Relaxed structures: P6/mmm LaZn5(11-21) on P21/c ZrO2(11-1)

2 cells of LaZn5(11-21) on 2 of ZrO2(11-1), with [2-1-1-3] along [101]; the film is strained by +0.1% and −4.8% in the plane and +1.9% along its normal. The learned potential PET-MAD placed the film on the substrate, for up to three pairs of terminations. DFT then relaxed up to 6 Å on each side of the interface, with the rest of the substrate held and the rest of the film rigid, and the same atoms of each slab alone.

The interface (12 La, 96 O, 60 Zn and 48 Zr atoms), relaxed in r2SCAN+rVV10:
216
Lattice="6.7735 0 0 -0.2732 13.1328 0 0 0 46.08" pbc="T T F"
O 4.405 2.139 6.899
O 0.881 8.705 6.899
O 1.409 1.271 7.347
O 4.66 7.837 7.347
O 6.147 4.508 7.435
O 2.624 11.074 7.435
O 6.006 0.114 7.827
Zr 6.158 2.23 7.791
O 2.483 6.681 7.827
Zr 2.635 8.797 7.791
O 3.123 4.295 8.048
O 6.373 10.862 8.048
Zr 4.511 5.889 8.066
Zr 0.987 12.456 8.066
Zr 3.013 2.236 8.33
Zr 1.161 5.181 8.345
Zr 6.263 8.803 8.33
Zr 4.411 11.747 8.345
O 3.235 0.074 8.861
O 6.485 6.64 8.861
O 1.008 3.197 9.045
O 4.258 9.763 9.045
O 4.978 2.363 9.396
O 1.455 8.929 9.396
O 4.263 6.176 10.035
O 0.74 12.743 10.035
O 1.466 5.456 10.427
O 4.716 12.023 10.427
O 2.77 2.034 10.621
O 6.02 8.6 10.621
Zr 6.24 6.392 10.966
Zr 2.717 12.959 10.966
O 6.053 4.342 11.115
O 2.53 10.908 11.115
Zr 1.247 3.399 11.202
Zr 4.497 9.965 11.202
Zr 4.729 2.778 11.389
Zr 1.206 9.344 11.389
O 6.696 1.851 11.518
O 3.173 8.418 11.518
Zr 2.964 6.395 11.66
Zr 6.215 12.961 11.66
O 3.222 4.189 11.982
O 6.472 10.755 11.982
O 4.497 0.752 12.165
O 0.974 7.318 12.165
O 4.926 6.53 12.543
O 1.403 13.096 12.543
O 1.028 3.821 13.227
O 4.278 10.387 13.227
O 4.98 3.032 13.605
O 1.457 9.599 13.605
O 2.736 6.17 13.795
O 5.986 12.737 13.795
Zr 2.99 3.955 14.126
Zr 6.24 10.522 14.126
O 2.789 1.919 14.281
O 6.039 8.486 14.281
Zr 4.752 1.017 14.389
Zr 1.229 7.583 14.389
Zr 1.475 0.35 14.547
Zr 4.726 6.917 14.547
O -0.085 6.014 14.655
O 3.165 12.581 14.655
Zr 6.487 3.979 14.81
Zr 2.964 10.545 14.81
O -0.032 1.763 15.142
O 3.218 8.33 15.142
O 4.497 4.901 15.332
O 0.974 11.468 15.332
O 1.676 4.113 15.709
O 4.926 10.679 15.709
O 4.551 1.404 16.394
O 1.028 7.971 16.394
O 1.73 0.616 16.771
O 4.98 7.182 16.771
O 6.259 3.754 16.962
O 2.736 10.32 16.962
Zr 6.514 1.538 17.293
Zr 2.99 8.105 17.293
O 2.789 6.069 17.448
O 6.039 12.636 17.448
Zr 4.752 5.167 17.556
Zr 1.229 11.733 17.556
Zr 1.475 4.5 17.714
Zr 4.726 11.067 17.714
O 3.438 3.598 17.822
O -0.085 10.164 17.822
Zr 3.237 1.562 17.977
Zr 6.487 8.128 17.977
O -0.032 5.913 18.308
O 3.218 12.479 18.308
O 1.247 2.485 18.499
O 4.497 9.051 18.499
O 5.2 1.696 18.876
O 1.676 8.263 18.876
O 4.551 5.554 19.561
O 1.028 12.12 19.561
O 1.727 4.765 19.94
O 4.968 11.357 19.935
O 3.006 1.329 20.13
O 6.256 7.9 20.125
Zr 6.512 5.681 20.446
Zr 2.987 12.263 20.459
O 6.314 3.65 20.622
O 2.771 10.227 20.557
Zr 1.498 2.746 20.74
Zr 4.736 9.322 20.698
Zr 4.998 2.076 20.895
Zr 1.455 8.683 20.87
O 0.191 1.177 21.005
O 3.428 7.752 20.986
Zr 3.242 5.708 21.127
Zr 6.476 12.269 21.153
O 3.488 3.478 21.47
O -0.067 10.075 21.454
O 4.759 0.074 21.706
O 1.249 6.63 21.666
O 5.204 5.876 22.022
O 1.697 12.392 22.082
O 4.491 9.802 22.67
O 1.307 3.141 22.76
O 1.671 8.89 23.02
O 5.249 2.384 23.129
O 2.996 5.426 23.243
O 6.216 12.065 23.281
Zr 3.27 3.26 23.643
Zr 6.432 9.852 23.653
O 3.1 1.215 23.828
Zr 1.539 6.883 23.76
Zr 5.087 0.365 23.933
O 6.354 7.799 23.865
Zr 4.98 6.284 23.999
O 0.239 5.342 24.089
Zr 1.457 12.795 24.059
Zr 3.165 9.804 24.236
Zr 0.024 3.314 24.359
O 3.438 7.646 24.394
O 0.28 1.139 24.499
O 3.48 11.965 24.523
O 1.248 10.78 24.634
O 4.796 4.296 24.775
O 5.1 9.943 25.175
O 2.002 3.461 25.329
Zn 0.109 0.362 26.608
Zn 2.19 2.016 26.778
Zn -0.074 6.864 26.837
Zn 4.365 7.739 26.934
La 4.348 11.26 26.934
Zn 4.592 1.296 27.001
Zn 2.119 8.904 26.994
Zn 0.979 11.221 26.953
La 4.287 4.522 27.062
Zn 1.022 4.647 27.113
Zn 6.683 2.449 28.034
Zn -0.144 8.973 28.229
La 2.063 0.296 29.205
Zn 2.039 3.539 29.25
Zn 4.239 9.063 29.22
Zn 5.561 0.281 29.268
Zn 4.364 2.437 29.346
Zn 6.469 4.61 29.338
La 1.928 6.832 29.338
Zn 5.392 6.832 29.318
Zn 1.946 10.15 29.296
Zn 6.366 11.175 29.321
Zn 4.068 11.299 30.44
Zn 4.191 4.722 30.462
Zn 4.24 0.431 31.533
Zn 3.063 2.599 31.563
La 6.487 2.611 31.633
Zn 1.91 4.785 31.63
Zn 6.418 5.906 31.627
Zn 4.118 6.993 31.557
Zn 2.988 9.193 31.621
La 6.337 9.163 31.645
Zn 1.768 11.381 31.585
Zn 6.269 12.496 31.572
Zn 1.962 0.51 32.745
Zn 1.825 7.076 32.745
Zn 6.416 0.577 33.911
Zn 4.133 1.665 33.902
Zn 1.848 2.756 33.897
La 4.065 4.947 33.901
Zn 0.674 4.95 33.902
Zn 6.279 7.143 33.911
Zn 3.996 8.231 33.902
Zn 1.711 9.322 33.897
Zn 0.537 11.517 33.902
La 3.929 11.514 33.901
Zn 6.306 2.83 35.058
Zn 6.17 9.396 35.058
La 1.815 0.669 36.1
La 1.679 7.236 36.1
Zn 5.179 0.736 36.2
Zn 3.999 2.91 36.222
Zn 1.671 3.95 36.201
Zn 6.188 5.08 36.194
Zn 5.042 7.302 36.2
Zn 3.863 9.476 36.222
Zn 1.534 10.517 36.201
Zn 6.051 11.647 36.194
Zn 3.876 5.161 37.373
Zn 3.739 11.728 37.373
Zn 2.706 3.02 38.492
Zn 6.079 6.393 38.468
Zn 2.569 9.586 38.492
Zn 5.943 12.959 38.468
Zn 3.939 0.797 38.585
La 6.101 3.064 38.552
Zn 1.601 5.19 38.571
Zn 3.803 7.363 38.585
La 5.965 9.631 38.552
Zn 1.465 11.756 38.571
Zn 1.507 1.007 39.238
Zn 1.371 7.573 39.238

The strained slab of P6/mmm LaZn5(11-21) alone (12 La and 60 Zn atoms), relaxed in r2SCAN+rVV10:
72
Lattice="6.7735 0 0 -0.2732 13.1328 0 0 0 25.6" pbc="T T F"
Zn 0.053 0.204 6.616
Zn 2.117 2.209 6.589
Zn -0.084 6.771 6.615
Zn 1.98 8.776 6.588
La 4.34 4.56 6.722
La 4.204 11.126 6.722
Zn 4.463 1.249 6.796
Zn 1.016 4.514 6.776
Zn 4.326 7.816 6.795
Zn 0.88 11.08 6.775
Zn 6.629 2.4 7.815
Zn 6.493 8.966 7.815
Zn 5.488 0.258 9.039
Zn 2.062 3.577 9.032
Zn 6.486 4.617 9.024
Zn 5.352 6.824 9.039
Zn 1.925 10.144 9.032
Zn 6.349 11.183 9.023
La 2.069 0.289 9.067
Zn 4.349 2.495 9.067
La 1.933 6.855 9.066
Zn 4.213 9.061 9.067
Zn 4.203 4.742 10.189
Zn 4.066 11.308 10.188
Zn 4.245 0.432 11.325
Zn 3.078 2.614 11.345
Zn 6.395 5.887 11.34
Zn 4.109 6.998 11.325
Zn 2.941 9.181 11.344
Zn 6.258 12.453 11.34
La 6.476 2.601 11.379
Zn 1.903 4.798 11.368
La 6.34 9.168 11.378
Zn 1.766 11.365 11.368
Zn 1.935 0.505 12.491
Zn 1.799 7.071 12.491
Zn 4.106 1.66 13.648
Zn 1.821 2.751 13.643
Zn 0.647 4.945 13.649
La 4.039 4.943 13.647
Zn 3.97 8.227 13.648
Zn 1.685 9.317 13.643
Zn 0.511 11.512 13.649
La 3.902 11.509 13.647
Zn 6.39 0.572 13.657
Zn 6.253 7.138 13.657
Zn 6.28 2.825 14.805
Zn 6.143 9.391 14.805
La 1.789 0.665 15.846
La 1.652 7.231 15.846
Zn 5.153 0.731 15.947
Zn 1.644 3.946 15.947
Zn 6.162 5.075 15.94
Zn 5.016 7.297 15.947
Zn 1.508 10.512 15.947
Zn 6.025 11.642 15.94
Zn 3.973 2.905 15.968
Zn 3.836 9.471 15.968
Zn 3.85 5.157 17.119
Zn 3.713 11.723 17.119
Zn 2.679 3.015 18.239
Zn 6.053 6.388 18.214
Zn 2.543 9.581 18.239
Zn 5.916 12.954 18.214
Zn 3.913 0.792 18.332
La 6.075 3.059 18.299
Zn 1.575 5.185 18.317
Zn 3.776 7.358 18.332
La 5.938 9.626 18.299
Zn 1.438 11.752 18.317
Zn 1.481 1.002 18.984
Zn 1.344 7.568 18.984

The interface (12 La, 96 O, 60 Zn and 48 Zr atoms), relaxed in r2SCAN+rVV10:
216
Lattice="6.7735 0 0 -0.2732 13.1328 0 0 0 46.08" pbc="T T F"
O 4.405 2.139 7.019
O 0.881 8.705 7.019
O 1.409 1.271 7.467
O 4.66 7.837 7.467
O 6.147 4.508 7.554
O 2.624 11.074 7.554
O 6.006 0.114 7.947
Zr 6.158 2.23 7.91
O 2.483 6.681 7.947
Zr 2.635 8.797 7.91
O 3.123 4.295 8.168
Zr 4.511 5.889 8.186
O 6.373 10.862 8.168
Zr 0.987 12.456 8.186
Zr 3.013 2.236 8.45
Zr 6.263 8.803 8.45
Zr 1.161 5.181 8.465
Zr 4.411 11.747 8.465
O 3.235 0.074 8.981
O 6.485 6.64 8.981
O 1.008 3.197 9.164
O 4.258 9.763 9.164
O 4.978 2.363 9.516
O 1.455 8.929 9.516
O 4.263 6.176 10.155
O 0.74 12.743 10.155
O 1.466 5.456 10.547
O 4.716 12.023 10.547
O 2.77 2.034 10.741
O 6.02 8.6 10.741
Zr 6.24 6.392 11.086
Zr 2.717 12.959 11.086
O 6.053 4.342 11.234
O 2.53 10.908 11.234
Zr 1.247 3.399 11.322
Zr 4.497 9.965 11.322
Zr 4.729 2.778 11.508
Zr 1.206 9.344 11.508
O 6.696 1.851 11.638
O 3.173 8.418 11.638
Zr 2.964 6.395 11.779
Zr 6.215 12.961 11.779
O 3.222 4.189 12.102
O 6.472 10.755 12.102
O 4.497 0.752 12.285
O 0.974 7.318 12.285
O 4.926 6.53 12.662
O 1.403 13.096 12.662
O 1.028 3.821 13.347
O 4.278 10.387 13.347
O 4.98 3.032 13.724
O 1.457 9.599 13.724
O 2.736 6.17 13.914
O 5.986 12.737 13.914
Zr 2.99 3.955 14.245
Zr 6.24 10.522 14.245
O 2.789 1.919 14.401
O 6.039 8.486 14.401
Zr 4.752 1.017 14.509
Zr 1.229 7.583 14.509
Zr 1.475 0.35 14.667
Zr 4.726 6.917 14.667
O -0.085 6.014 14.775
O 3.165 12.581 14.775
Zr 6.487 3.979 14.93
Zr 2.964 10.545 14.93
O -0.032 1.763 15.261
O 3.218 8.33 15.261
O 4.497 4.901 15.451
O 0.974 11.468 15.451
O 1.676 4.113 15.829
O 4.926 10.679 15.829
O 4.551 1.404 16.513
O 1.028 7.971 16.513
O 1.73 0.616 16.891
O 4.98 7.182 16.891
O 6.259 3.754 17.081
O 2.736 10.32 17.081
Zr 6.514 1.538 17.412
Zr 2.99 8.105 17.412
O 2.789 6.069 17.568
O 6.039 12.636 17.568
Zr 4.752 5.167 17.676
Zr 1.229 11.733 17.676
Zr 1.475 4.5 17.834
Zr 4.726 11.067 17.834
O 3.438 3.598 17.941
O -0.085 10.164 17.941
Zr 3.237 1.562 18.097
Zr 6.487 8.128 18.097
O -0.032 5.913 18.428
O 3.218 12.479 18.428
O 1.247 2.485 18.618
O 4.497 9.051 18.618
O 5.2 1.696 18.996
O 1.676 8.263 18.996
O 4.551 5.554 19.68
O 1.028 12.12 19.68
O 1.71 4.774 20.054
O 4.971 11.343 20.064
O 3.007 1.331 20.246
O 6.258 7.888 20.245
Zr 6.507 5.693 20.568
Zr 2.982 12.253 20.583
O 6.29 3.663 20.74
Zr 1.482 2.743 20.829
Zr 4.75 9.31 20.836
O 2.789 10.229 20.759
Zr 4.974 2.098 20.999
Zr 1.481 8.647 21.012
O 0.158 1.178 21.076
O 3.433 7.737 21.082
Zr 3.22 5.699 21.262
Zr 6.495 12.276 21.267
O 3.451 3.493 21.594
O -0.03 10.051 21.554
O 4.762 0.058 21.814
O 1.238 6.629 21.813
O 5.187 5.881 22.163
O 1.686 12.512 22.196
O 1.263 3.095 22.821
O 4.572 9.632 22.853
O 5.126 2.286 23.177
O 1.736 8.894 23.212
O 2.967 5.44 23.385
O 6.253 11.952 23.375
Zr 6.504 9.783 23.732
Zr 3.179 3.271 23.805
Zr 5.09 0.297 23.932
Zr 1.53 6.879 23.993
O 6.366 7.749 24.033
Zr 4.999 6.167 24.136
O 3.48 11.887 24.224
Zr 1.437 12.752 24.217
O 0.207 5.328 24.31
O 3.124 1.213 24.366
Zr 6.682 3.237 24.376
O 0.209 1.046 24.474
Zr 3.316 9.873 24.467
O 3.518 7.62 24.627
O 4.771 4.205 24.791
O 1.28 10.74 24.889
O 1.779 3.382 25.321
O 5.336 9.974 25.415
Zn 3.386 1.318 26.539
Zn 2.993 7.854 26.576
Zn 5.857 1.231 27.039
La 0.671 10.101 27.101
Zn 4.182 9.917 27.349
Zn 4.713 3.42 27.403
Zn 3.149 12.113 27.414
Zn 1.28 0.223 27.517
Zn 3.522 5.663 27.55
Zn 1.013 6.806 27.474
Zn 5.427 7.649 27.504
La 1.321 3.507 27.564
Zn 5.475 12.292 28.556
Zn 5.774 5.525 28.672
Zn 0.203 1.177 29.723
Zn 5.644 9.988 29.673
Zn 1.045 12.04 29.682
La 3.574 1.194 29.807
Zn 5.83 3.339 29.801
Zn 3.541 4.472 29.826
Zn 1.274 5.603 29.828
Zn 0.066 7.794 29.75
La 3.439 7.786 29.807
Zn 3.369 11.091 29.81
Zn 1.345 3.299 30.923
Zn 1.164 9.886 30.919
Zn 1.441 1.057 32.078
Zn 5.93 2.147 32.083
Zn 3.646 3.236 32.092
Zn 2.478 5.429 32.083
La 5.86 5.432 32.081
Zn 1.304 7.623 32.078
Zn 5.793 8.714 32.083
Zn 3.51 9.802 32.092
Zn 2.342 11.995 32.083
La 5.724 11.998 32.081
Zn 3.763 0.988 33.239
Zn 3.627 7.554 33.239
La 1.531 3.092 34.345
La 1.394 9.658 34.345
Zn 6.082 0.929 34.386
Zn 4.902 3.107 34.364
Zn 3.722 5.294 34.36
Zn 1.451 6.388 34.369
Zn 5.946 7.496 34.386
Zn 4.766 9.673 34.364
Zn 3.586 11.86 34.36
Zn 1.315 12.954 34.369
Zn 6.036 5.235 35.504
Zn 5.9 11.802 35.504
La 3.916 0.797 36.65
Zn 6.196 2.987 36.615
La 3.78 7.364 36.65
Zn 6.059 9.553 36.615
Zn 0.557 0.741 36.669
Zn 3.916 4.076 36.672
Zn 1.56 5.109 36.658
Zn 0.421 7.307 36.669
Zn 3.779 10.642 36.672
Zn 1.424 11.675 36.658
Zn 1.701 2.893 37.891
Zn 1.565 9.459 37.891
Zn 6.312 1.711 38.886
Zn 2.91 5.017 38.902
Zn 6.176 8.277 38.886
Zn 2.773 11.583 38.902
La 6.174 5.051 38.954
La 6.038 11.617 38.954
Zn 1.903 0.67 39.076
Zn 3.99 2.695 39.097
Zn 1.767 7.236 39.076
Zn 3.854 9.261 39.097

The strained slab of P6/mmm LaZn5(11-21) alone (12 La and 60 Zn atoms), relaxed in r2SCAN+rVV10:
72
Lattice="6.7735 0 0 -0.2732 13.1328 0 0 0 25.6" pbc="T T F"
Zn 3.274 1.497 6.622
Zn 3.138 8.063 6.622
Zn 5.713 1.229 7.214
Zn 3.445 5.678 7.215
Zn 5.577 7.795 7.214
Zn 3.308 12.244 7.215
Zn 4.496 3.482 7.347
La 1.073 3.589 7.276
Zn 4.359 10.048 7.347
La 0.936 10.156 7.276
Zn 1.244 0.314 7.374
Zn 1.107 6.881 7.374
Zn 5.667 5.629 8.482
Zn 5.53 12.195 8.482
Zn 0.196 1.186 9.649
Zn 5.789 3.36 9.613
Zn 3.469 4.404 9.646
Zn 1.216 5.543 9.647
Zn 0.059 7.753 9.649
Zn 5.652 9.926 9.613
Zn 3.332 10.97 9.646
Zn 1.08 12.11 9.647
La 3.597 1.132 9.723
La 3.46 7.698 9.723
Zn 1.315 3.292 10.779
Zn 1.179 9.858 10.779
Zn 1.431 1.03 11.956
Zn 5.919 2.121 11.961
Zn 3.636 3.209 11.97
Zn 2.468 5.402 11.961
La 5.85 5.405 11.959
Zn 1.294 7.597 11.956
Zn 5.783 8.687 11.961
Zn 3.499 9.775 11.97
Zn 2.332 11.968 11.961
La 5.713 11.971 11.959
Zn 3.753 0.961 13.118
Zn 3.616 7.527 13.118
La 1.521 3.065 14.223
Zn 4.892 3.08 14.242
Zn 3.712 5.267 14.239
Zn 1.441 6.361 14.248
La 1.384 9.631 14.223
Zn 4.756 9.646 14.242
Zn 3.575 11.833 14.239
Zn 1.304 12.927 14.248
Zn 6.072 0.902 14.264
Zn 5.936 7.469 14.264
Zn 6.026 5.208 15.383
Zn 5.889 11.775 15.383
Zn 0.547 0.714 16.547
La 3.906 0.77 16.528
Zn 6.186 2.96 16.494
Zn 1.55 5.082 16.536
Zn 0.411 7.28 16.547
La 3.769 7.337 16.528
Zn 6.049 9.527 16.494
Zn 1.413 11.649 16.536
Zn 3.906 4.049 16.55
Zn 3.769 10.615 16.55
Zn 1.691 2.866 17.769
Zn 1.554 9.432 17.769
Zn 6.302 1.684 18.764
Zn 2.9 4.99 18.78
La 6.164 5.024 18.833
Zn 6.165 8.25 18.764
Zn 2.763 11.557 18.78
La 6.028 11.591 18.833
Zn 1.893 0.643 18.954
Zn 3.98 2.668 18.976
Zn 1.756 7.209 18.954
Zn 3.843 9.234 18.976
